Relaxed structures: Fm-3m TaC(100) on I4/mmm TaNi2(001)

1 cell of TaC(100) on 1 of TaNi2(001), with [01-1] along [010]; the film is strained by −0.5% and −0.5% in the plane and +0.4% along its normal. The learned potential PET-MAD placed the film on the substrate, for up to three pairs of terminations. DFT then relaxed up to 6 Å on each side of the interface, with the rest of the substrate held and the rest of the film rigid, and the same atoms of each slab alone.

The interface (6 C, 6 Ni and 9 Ta atoms), relaxed in r2SCAN+rVV10:
21
Lattice="3.1348 0 0 0 3.1348 0 0 0 38.4" pbc="T T F"
Ni 1.562 1.565 7.497
Ta 3.13 3.131 8.723
Ni 1.565 1.569 10.075
Ni 3.133 0.001 11.341
Ta 1.567 1.567 12.647
Ni 3.134 3.134 13.961
Ni 1.567 1.567 15.266
Ta 3.134 3.132 16.502
Ni 1.567 1.564 17.867
Ta 3.133 3.131 19.736
C 1.566 1.563 19.751
C 3.133 3.13 21.9
Ta 1.565 1.563 21.963
C 1.565 1.562 24.166
Ta 3.133 3.13 24.172
Ta 1.565 1.563 26.38
C 3.133 3.13 26.38
C 1.567 1.564 28.631
Ta 3.134 3.131 28.555
Ta 1.571 1.568 30.692
C 0.003 3.134 30.921

The slab of I4/mmm TaNi2(001) alone (6 Ni and 3 Ta atoms), relaxed in r2SCAN+rVV10:
9
Lattice="3.1348 0 0 0 3.1348 0 0 0 24" pbc="T T F"
Ni 1.562 1.565 6.849
Ta 3.13 3.131 8.075
Ni 1.565 1.569 9.427
Ni 3.133 0.001 10.693
Ta 1.567 1.567 11.998
Ni 0 0 13.308
Ni 1.567 1.567 14.585
Ta 0 0 15.898
Ni 1.567 1.567 17.148

The strained slab of Fm-3m TaC(100) alone (6 C and 6 Ta atoms), relaxed in r2SCAN+rVV10:
12
Lattice="3.1348 0 0 0 3.1348 0 0 0 25.6" pbc="T T F"
C 1.562 1.557 7.162
Ta 3.129 3.124 7.374
C 3.13 3.125 9.437
Ta 1.563 1.557 9.528
Ta 3.13 3.121 11.649
C 1.562 1.553 11.719
Ta 1.562 1.556 13.912
C 3.129 3.123 13.912
Ta 3.13 3.124 16.087
C 1.563 1.557 16.164
Ta 1.567 1.561 18.225
C 3.134 3.127 18.453
